Relaxed structures from a DFT study of interstitial O at the Σ5 (210)[001] symmetric tilt grain boundary in fcc Cu; one O atom per 0.14 nm² of boundary, pulled along its normal at 0 K with the lateral lattice held, 30-site bicrystal 3.6 Å across at its narrowest with boundaries 12 Å apart

They can include metastable forms, forms that only their symmetry keeps from distorting, and reference structures, such as a clean host or a free molecule. Many lattices were held, and may come from another functional. Learned potentials proposed many of the starting structures, and made any amorphous part.

A periodic cell (30 Cu atoms), relaxed in r2SCAN with the lattice held, which leaves a tensile stress of 17.9 GPa along z:
30
Lattice="3.5824 0 0 -1.7912 4.0053 0 0 0 28.4425" pbc="T T T"
Cu 0.899 2.321 1.269
Cu 2.691 0.7 2.13
Cu -0.892 3.126 3.035
Cu 0.899 1.542 3.925
Cu 0.9 3.966 4.853
Cu -0.892 2.378 5.745
Cu 0.9 0.795 6.655
Cu 0.899 3.211 7.562
Cu 2.69 1.628 8.475
Cu 0.898 0.042 9.364
Cu 0.898 2.466 10.291
Cu 2.687 0.88 11.184
Cu -0.895 3.309 12.087
Cu 0.896 1.687 12.945
Cu 2.688 0.083 14.206
Cu 0.897 1.686 15.49
Cu -0.894 3.309 16.352
Cu 2.689 0.882 17.256
Cu 0.898 2.467 18.146
Cu 0.899 0.043 19.074
Cu 2.689 1.63 19.965
Cu 0.899 3.213 20.876
Cu 0.898 0.797 21.783
Cu -0.893 2.38 22.693
Cu 0.897 3.967 23.586
Cu 0.898 1.544 24.511
Cu -0.894 3.129 25.403
Cu 2.689 0.701 26.308
Cu 0.898 2.322 27.165
Cu -0.894 3.925 28.427

A periodic cell (30 Cu atoms), relaxed in r2SCAN with the lattice held, which leaves a tensile stress of 19.6 GPa along z:
30
Lattice="3.5824 0 0 -1.7912 4.0053 0 0 0 29.1844" pbc="T T T"
Cu 0.903 2.363 1.301
Cu 2.694 0.731 2.235
Cu -0.889 3.144 3.14
Cu 0.902 1.559 4.043
Cu 0.901 3.978 4.991
Cu -0.89 2.387 5.902
Cu 0.901 0.799 6.835
Cu 0.901 3.211 7.758
Cu 2.693 1.622 8.693
Cu 0.901 0.03 9.603
Cu 0.901 2.45 10.55
Cu 2.692 0.864 11.455
Cu -0.89 3.281 12.366
Cu 0.898 1.649 13.285
Cu 2.673 0.052 14.582
Cu 0.893 1.644 15.901
Cu -0.897 3.276 16.826
Cu 2.686 0.859 17.733
Cu 0.895 2.444 18.636
Cu 0.895 0.025 19.584
Cu 2.687 1.615 20.494
Cu 0.896 3.203 21.427
Cu 0.896 0.791 22.349
Cu -0.896 2.379 23.284
Cu 0.896 3.971 24.193
Cu 0.896 1.552 25.14
Cu -0.895 3.138 26.045
Cu 2.688 0.719 26.958
Cu 0.899 2.35 27.868
Cu -0.884 3.947 29.125

A periodic cell (30 Cu atoms), relaxed in PBEsol with the lattice held, which leaves a tensile stress of 0.4 GPa along z:
30
Lattice="3.5692 0 0 -1.7846 3.9905 0 0 0 24.6412" pbc="T T T"
Cu -0.901 3.899 -0.002
Cu 0.885 2.364 1.131
Cu 2.67 0.781 1.657
Cu -0.899 3.212 2.557
Cu 0.886 1.575 3.396
Cu 2.671 0.001 4.145
Cu -0.897 2.396 4.958
Cu 0.888 0.797 5.772
Cu 0.889 3.197 6.545
Cu 2.674 1.598 7.359
Cu 0.891 0.003 8.171
Cu 0.891 2.419 8.92
Cu 2.676 0.783 9.759
Cu -0.893 3.213 10.658
Cu 0.892 1.63 11.187
Cu 2.68 0.087 12.318
Cu 0.894 1.619 13.452
Cu -0.892 3.202 13.977
Cu 2.678 0.773 14.878
Cu 0.892 2.409 15.717
Cu -0.893 3.984 16.466
Cu 2.676 1.589 17.278
Cu 0.89 3.19 18.093
Cu 0.889 0.79 18.865
Cu -0.896 2.39 19.68
Cu 0.888 3.985 20.491
Cu 0.888 1.569 21.241
Cu -0.898 3.206 22.08
Cu 2.672 0.776 22.979
Cu 0.886 2.359 23.507

A periodic cell (30 Cu atoms), relaxed in PBEsol with the lattice held, which leaves a tensile stress of 5.5 GPa along z:
30
Lattice="3.5692 0 0 -1.7846 3.9905 0 0 0 25.3805" pbc="T T T"
Cu -0.908 3.871 -0.001
Cu 0.88 2.317 1.156
Cu 2.666 0.728 1.753
Cu -0.904 3.165 2.647
Cu 0.881 1.549 3.495
Cu 0.881 3.967 4.288
Cu -0.904 2.382 5.111
Cu 0.881 0.795 5.94
Cu 0.882 3.2 6.747
Cu 2.667 1.613 7.576
Cu 0.883 0.029 8.4
Cu 0.883 2.446 9.193
Cu 2.668 0.831 10.041
Cu -0.902 3.267 10.932
Cu 0.884 1.679 11.532
Cu 2.67 0.117 12.688
Cu 0.883 1.673 13.846
Cu -0.903 3.261 14.444
Cu 2.667 0.824 15.336
Cu 0.881 2.44 16.184
Cu 0.882 0.023 16.978
Cu 2.666 1.608 17.801
Cu 0.881 3.194 18.63
Cu 0.88 0.789 19.438
Cu -0.904 2.376 20.267
Cu 0.88 3.961 21.09
Cu 0.88 1.543 21.883
Cu -0.905 3.159 22.731
Cu 2.665 0.721 23.623
Cu 0.879 2.31 24.222

A periodic cell (30 Cu atoms), relaxed in PBEsol with the lattice held, which leaves a tensile stress of 9.9 GPa along z:
30
Lattice="3.5692 0 0 -1.7846 3.9905 0 0 0 26.1197" pbc="T T T"
Cu -0.909 3.858 0
Cu 0.878 2.285 1.183
Cu 2.665 0.692 1.846
Cu -0.905 3.13 2.737
Cu 0.88 1.53 3.595
Cu 0.881 3.948 4.427
Cu -0.904 2.369 5.264
Cu 0.881 0.789 6.112
Cu 0.882 3.198 6.948
Cu 2.667 1.619 7.795
Cu 0.883 0.039 8.634
Cu 0.883 2.458 9.464
Cu 2.668 0.858 10.322
Cu -0.902 3.295 11.214
Cu 0.884 1.702 11.878
Cu 2.671 0.128 13.059
Cu 0.883 1.701 14.242
Cu -0.903 3.295 14.907
Cu 2.666 0.857 15.799
Cu 0.881 2.457 16.656
Cu 0.881 0.038 17.487
Cu 2.665 1.618 18.325
Cu 0.88 3.198 19.173
Cu 0.879 0.789 20.009
Cu -0.906 2.369 20.856
Cu 0.879 3.949 21.694
Cu 0.879 1.53 22.525
Cu -0.906 3.131 23.383
Cu 2.663 0.693 24.275
Cu 0.877 2.287 24.938

A periodic cell (30 Cu atoms), relaxed in PBEsol with the lattice held, which leaves a tensile stress of 13.5 GPa along z:
30
Lattice="3.5692 0 0 -1.7846 3.9905 0 0 0 26.8589" pbc="T T T"
Cu 0.876 2.271 1.203
Cu 2.662 0.672 1.93
Cu -0.907 3.107 2.823
Cu 0.878 1.518 3.691
Cu 0.878 3.936 4.556
Cu -0.906 2.36 5.411
Cu 0.878 0.785 6.279
Cu 0.879 3.195 7.139
Cu 2.664 1.621 8.008
Cu 0.88 0.043 8.861
Cu 0.88 2.463 9.728
Cu 2.665 0.873 10.594
Cu -0.904 3.308 11.489
Cu 0.882 1.709 12.216
Cu 2.669 0.124 13.426
Cu 0.882 1.71 14.632
Cu -0.904 3.31 15.359
Cu 2.665 0.875 16.253
Cu 0.88 2.464 17.12
Cu 0.88 0.045 17.986
Cu 2.664 1.622 18.84
Cu 0.879 3.197 19.708
Cu 0.878 0.786 20.57
Cu -0.907 2.361 21.437
Cu 0.877 3.938 22.292
Cu 0.877 1.519 23.158
Cu -0.908 3.108 24.025
Cu 2.662 0.673 24.919
Cu 0.876 2.272 25.646
Cu -0.911 3.857 26.853

A periodic cell (30 Cu atoms), relaxed in PBEsol with the lattice held, which leaves a tensile stress of 16.3 GPa along z:
30
Lattice="3.5692 0 0 -1.7846 3.9905 0 0 0 27.5982" pbc="T T T"
Cu 0.881 2.288 1.225
Cu 2.666 0.681 2.013
Cu -0.903 3.108 2.913
Cu 0.881 1.525 3.79
Cu 0.881 3.942 4.686
Cu -0.903 2.363 5.559
Cu 0.882 0.787 6.447
Cu 0.882 3.198 7.331
Cu 2.667 1.622 8.22
Cu 0.882 0.044 9.092
Cu 0.883 2.46 9.989
Cu 2.667 0.877 10.865
Cu -0.902 3.304 11.766
Cu 0.883 1.697 12.554
Cu 2.668 0.103 13.793
Cu 0.883 1.698 15.026
Cu -0.903 3.304 15.812
Cu 2.667 0.877 16.713
Cu 0.883 2.46 17.59
Cu 0.883 0.044 18.485
Cu 2.667 1.622 19.359
Cu 0.883 3.198 20.247
Cu 0.882 0.788 21.13
Cu -0.903 2.364 22.019
Cu 0.882 3.942 22.891
Cu 0.881 1.526 23.787
Cu -0.903 3.109 24.665
Cu 2.666 0.682 25.565
Cu 0.881 2.288 26.352
Cu -0.905 3.882 27.584

A periodic cell (30 Cu atoms), relaxed in PBEsol with the lattice held, which leaves a tensile stress of 18.6 GPa along z:
30
Lattice="3.5692 0 0 -1.7846 3.9905 0 0 0 28.3374" pbc="T T T"
Cu 0.885 2.314 1.25
Cu 2.669 0.7 2.097
Cu -0.9 3.116 3.005
Cu 0.883 1.535 3.893
Cu 0.883 3.947 4.816
Cu -0.902 2.365 5.706
Cu 0.883 0.784 6.618
Cu 0.882 3.191 7.52
Cu 2.668 1.61 8.431
Cu 0.882 0.028 9.322
Cu 0.882 2.44 10.245
Cu 2.666 0.858 11.132
Cu -0.903 3.275 12.04
Cu 0.881 1.662 12.888
Cu 2.666 0.06 14.162
Cu 0.881 1.661 15.419
Cu -0.903 3.277 16.264
Cu 2.667 0.859 17.173
Cu 0.883 2.442 18.061
Cu 0.883 0.029 18.985
Cu 2.668 1.612 19.874
Cu 0.883 3.192 20.786
Cu 0.884 0.786 21.688
Cu -0.9 2.365 22.599
Cu 0.884 3.948 23.489
Cu 0.884 1.536 24.413
Cu -0.9 3.118 25.301
Cu 2.669 0.701 26.21
Cu 0.885 2.315 27.055
Cu -0.897 3.915 28.32

A periodic cell (30 Cu atoms), relaxed in PBEsol with the lattice held, which leaves a tensile stress of 20.4 GPa along z:
30
Lattice="3.5692 0 0 -1.7846 3.9905 0 0 0 29.0767" pbc="T T T"
Cu -0.896 3.953 0.007
Cu 0.884 2.353 1.284
Cu 2.669 0.729 2.183
Cu -0.9 3.137 3.102
Cu 0.884 1.552 4.004
Cu 0.882 3.959 4.949
Cu -0.903 2.371 5.859
Cu 0.882 0.786 6.791
Cu 0.882 3.186 7.713
Cu 2.667 1.601 8.645
Cu 0.882 0.012 9.554
Cu 0.881 2.42 10.5
Cu 2.666 0.836 11.4
Cu -0.904 3.242 12.316
Cu 0.88 1.616 13.226
Cu 2.658 0.018 14.545
Cu 0.876 1.617 15.822
Cu -0.907 3.24 16.721
Cu 2.662 0.834 17.64
Cu 0.878 2.417 18.542
Cu 0.878 0.01 19.487
Cu 2.663 1.599 20.397
Cu 0.878 3.184 21.328
Cu 0.879 0.784 22.249
Cu -0.906 2.37 23.182
Cu 0.879 3.958 24.092
Cu 0.879 1.551 25.037
Cu -0.905 3.134 25.937
Cu 2.665 0.729 26.853
Cu 0.881 2.354 27.764

A periodic cell (30 Cu atoms), relaxed in PBEsol with the lattice held, which leaves a tensile stress of 21.5 GPa along z:
30
Lattice="3.5692 0 0 -1.7846 3.9905 0 0 0 29.8159" pbc="T T T"
Cu -0.902 3.982 0.002
Cu 0.878 2.393 1.323
Cu 2.661 0.758 2.29
Cu -0.909 3.153 3.217
Cu 0.876 1.567 4.13
Cu 0.875 3.969 5.091
Cu -0.909 2.377 6.019
Cu 0.876 0.784 6.969
Cu 0.875 3.181 7.906
Cu 2.66 1.59 8.854
Cu -0.909 3.988 9.783
Cu 0.875 2.4 10.745
Cu 2.66 0.813 11.657
Cu -0.908 3.206 12.582
Cu 0.875 1.573 13.554
Cu 0.872 3.975 14.889
Cu 0.878 1.572 16.227
Cu -0.905 3.206 17.2
Cu 2.664 0.814 18.124
Cu 0.879 2.4 19.037
Cu -0.906 3.989 19.998
Cu 2.663 1.59 20.927
Cu 0.878 3.182 21.876
Cu 0.878 0.785 22.813
Cu -0.906 2.376 23.762
Cu 0.877 3.969 24.69
Cu 0.877 1.566 25.652
Cu -0.906 3.152 26.564
Cu 2.662 0.76 27.488
Cu 0.879 2.395 28.464

A periodic cell (30 Cu atoms), relaxed in RPBE with the lattice held, which leaves a compressive stress of 0.0 GPa along z:
30
Lattice="3.6793 0 0 -1.8397 4.1136 0 0 0 25.4016" pbc="T T T"
Cu -0.929 4.025 0.003
Cu 0.908 2.443 1.174
Cu 2.75 0.807 1.726
Cu -0.93 3.311 2.644
Cu 0.911 1.624 3.508
Cu 0.911 4.112 4.284
Cu -0.928 2.468 5.117
Cu 0.912 0.819 5.953
Cu 0.914 3.291 6.754
Cu 2.754 1.642 7.59
Cu -0.924 4.111 8.422
Cu 0.915 2.485 9.2
Cu 2.757 0.798 10.063
Cu -0.923 3.302 10.98
Cu 0.917 1.666 11.534
Cu 2.762 0.081 12.704
Cu 0.923 1.667 13.875
Cu -0.918 3.302 14.426
Cu 2.762 0.797 15.344
Cu 0.922 2.483 16.208
Cu -0.918 4.107 16.985
Cu 2.761 1.637 17.818
Cu 0.921 3.286 18.654
Cu 0.92 0.814 19.455
Cu -0.92 2.463 20.291
Cu 0.919 4.106 21.124
Cu 0.919 1.618 21.9
Cu -0.921 3.304 22.764
Cu 2.758 0.8 23.68
Cu 0.918 2.436 24.235

A periodic cell (30 Cu atoms), relaxed in RPBE with the lattice held, which leaves a tensile stress of 4.0 GPa along z:
30
Lattice="3.6793 0 0 -1.8397 4.1136 0 0 0 26.1636" pbc="T T T"
Cu -0.93 3.992 0.002
Cu 0.912 2.393 1.198
Cu 2.753 0.752 1.822
Cu -0.926 3.263 2.734
Cu 0.914 1.596 3.607
Cu 0.914 4.087 4.428
Cu -0.925 2.453 5.273
Cu 0.915 0.817 6.125
Cu 0.916 3.293 6.961
Cu 2.756 1.657 7.812
Cu 0.917 0.022 8.658
Cu 0.917 2.512 9.479
Cu 2.757 0.847 10.352
Cu -0.923 3.358 11.262
Cu 0.918 1.717 11.889
Cu 2.761 0.108 13.084
Cu 0.919 1.711 14.28
Cu -0.922 3.352 14.905
Cu 2.758 0.841 15.816
Cu 0.918 2.506 16.689
Cu 0.917 0.016 17.51
Cu 2.757 1.65 18.355
Cu 0.917 3.286 19.207
Cu 0.916 0.809 20.043
Cu -0.924 2.445 20.895
Cu 0.915 4.079 21.74
Cu 0.915 1.589 22.561
Cu -0.925 3.254 23.434
Cu 2.754 0.743 24.345
Cu 0.913 2.384 24.971

A periodic cell (30 Cu atoms), relaxed in RPBE with the lattice held, which leaves a tensile stress of 7.3 GPa along z:
30
Lattice="3.6793 0 0 -1.8397 4.1136 0 0 0 26.9256" pbc="T T T"
Cu 0.916 2.356 1.22
Cu 2.757 0.711 1.912
Cu -0.923 3.222 2.822
Cu 0.917 1.573 3.705
Cu 0.917 4.064 4.565
Cu -0.922 2.435 5.425
Cu 0.918 0.805 6.297
Cu 0.92 3.285 7.161
Cu 2.759 1.656 8.032
Cu 0.92 0.027 8.892
Cu 0.92 2.518 9.752
Cu 2.761 0.869 10.636
Cu -0.919 3.38 11.545
Cu 0.922 1.735 12.238
Cu 2.765 0.113 13.459
Cu 0.921 1.736 14.682
Cu -0.92 3.382 15.376
Cu 2.759 0.87 16.285
Cu 0.919 2.519 17.169
Cu 0.919 0.028 18.028
Cu 2.758 1.657 18.889
Cu 0.918 3.286 19.76
Cu 0.916 0.806 20.624
Cu -0.923 2.435 21.495
Cu 0.916 4.064 22.356
Cu 0.915 1.573 23.215
Cu -0.924 3.222 24.099
Cu 2.755 0.71 25.008
Cu 0.914 2.356 25.701
Cu -0.928 3.977 26.922

A periodic cell (30 Cu atoms), relaxed in RPBE with the lattice held, which leaves a tensile stress of 9.8 GPa along z:
30
Lattice="3.6793 0 0 -1.8397 4.1136 0 0 0 27.6877" pbc="T T T"
Cu -0.929 3.988 -0.001
Cu 0.914 2.35 1.249
Cu 2.755 0.698 2.008
Cu -0.925 3.205 2.919
Cu 0.915 1.567 3.812
Cu 0.915 4.057 4.706
Cu -0.924 2.43 5.583
Cu 0.916 0.803 6.475
Cu 0.917 3.285 7.365
Cu 2.757 1.659 8.257
Cu 0.918 0.032 9.134
Cu 0.919 2.523 10.029
Cu 2.758 0.885 10.921
Cu -0.922 3.392 11.833
Cu 0.919 1.741 12.593
Cu 2.761 0.104 13.841
Cu 0.918 1.741 15.092
Cu -0.923 3.394 15.852
Cu 2.757 0.887 16.764
Cu 0.917 2.525 17.656
Cu 0.916 0.034 18.549
Cu 2.755 1.662 19.427
Cu 0.916 3.288 20.321
Cu 0.914 0.806 21.209
Cu -0.925 2.432 22.102
Cu 0.913 4.06 22.978
Cu 0.913 1.569 23.874
Cu -0.927 3.207 24.765
Cu 2.754 0.7 25.677
Cu 0.912 2.351 26.437

A periodic cell (30 Cu atoms), relaxed in RPBE with the lattice held, which leaves a tensile stress of 11.9 GPa along z:
30
Lattice="3.6793 0 0 -1.8397 4.1136 0 0 0 28.4497" pbc="T T T"
Cu 0.914 2.374 1.273
Cu 2.754 0.714 2.095
Cu -0.925 3.212 3.015
Cu 0.914 1.58 3.915
Cu 0.914 4.067 4.841
Cu -0.926 2.437 5.737
Cu 0.914 0.81 6.652
Cu 0.914 3.29 7.563
Cu 2.754 1.663 8.478
Cu 0.915 0.033 9.374
Cu 0.916 2.522 10.297
Cu 2.755 0.889 11.202
Cu -0.925 3.387 12.12
Cu 0.915 1.727 12.938
Cu 2.751 0.081 14.21
Cu 0.912 1.728 15.497
Cu -0.927 3.388 16.321
Cu 2.752 0.891 17.238
Cu 0.913 2.523 18.14
Cu 0.913 0.035 19.066
Cu 2.752 1.665 19.961
Cu 0.912 3.292 20.877
Cu 0.911 0.811 21.788
Cu -0.928 2.439 22.703
Cu 0.91 4.07 23.599
Cu 0.91 1.582 24.524
Cu -0.928 3.215 25.426
Cu 2.751 0.716 26.347
Cu 0.911 2.375 27.165
Cu -0.926 4.025 28.435

A periodic cell (30 Cu atoms), relaxed in RPBE with the lattice held, which leaves a tensile stress of 13.6 GPa along z:
30
Lattice="3.6793 0 0 -1.8397 4.1136 0 0 0 29.2118" pbc="T T T"
Cu 0.91 2.404 1.303
Cu 2.749 0.735 2.192
Cu -0.929 3.221 3.117
Cu 0.909 1.591 4.028
Cu 0.911 4.075 4.978
Cu -0.929 2.441 5.894
Cu 0.912 0.809 6.831
Cu 0.912 3.286 7.761
Cu 2.751 1.654 8.698
Cu 0.912 0.02 9.614
Cu 0.912 2.503 10.564
Cu 2.751 0.873 11.477
Cu -0.929 3.36 12.402
Cu 0.911 1.691 13.29
Cu 2.748 0.039 14.615
Cu 0.907 1.692 15.913
Cu -0.933 3.362 16.796
Cu 2.746 0.874 17.722
Cu 0.907 2.505 18.636
Cu 0.907 0.022 19.585
Cu 2.746 1.657 20.501
Cu 0.906 3.289 21.437
Cu 0.906 0.813 22.368
Cu -0.934 2.445 23.305
Cu 0.905 4.079 24.22
Cu 0.906 1.596 25.169
Cu -0.933 3.227 26.085
Cu 2.747 0.738 27.012
Cu 0.908 2.406 27.891
Cu -0.923 4.06 29.18

A periodic cell (30 Cu atoms), relaxed in RPBE with the lattice held, which leaves a tensile stress of 15.0 GPa along z:
30
Lattice="3.6793 0 0 -1.8397 4.1136 0 0 0 29.9738" pbc="T T T"
Cu 0.919 2.447 1.338
Cu 2.755 0.769 2.294
Cu -0.923 3.244 3.224
Cu 0.916 1.612 4.149
Cu 0.916 4.092 5.122
Cu -0.924 2.454 6.054
Cu 0.915 0.819 7.011
Cu 0.916 3.292 7.96
Cu 2.756 1.655 8.915
Cu 0.915 0.016 9.85
Cu 0.916 2.498 10.822
Cu 2.755 0.868 11.745
Cu -0.925 3.342 12.675
Cu 0.914 1.662 13.634
Cu 2.75 0.015 15.019
Cu 0.914 1.666 16.333
Cu -0.925 3.344 17.277
Cu 2.755 0.866 18.209
Cu 0.916 2.498 19.137
Cu 0.918 0.017 20.108
Cu 2.756 1.656 21.04
Cu 0.915 3.292 21.999
Cu 0.918 0.819 22.945
Cu -0.923 2.455 23.902
Cu 0.917 4.093 24.837
Cu 0.917 1.613 25.808
Cu -0.92 3.244 26.733
Cu 2.758 0.768 27.666
Cu 0.92 2.445 28.613
Cu -0.907 4.095 29.946
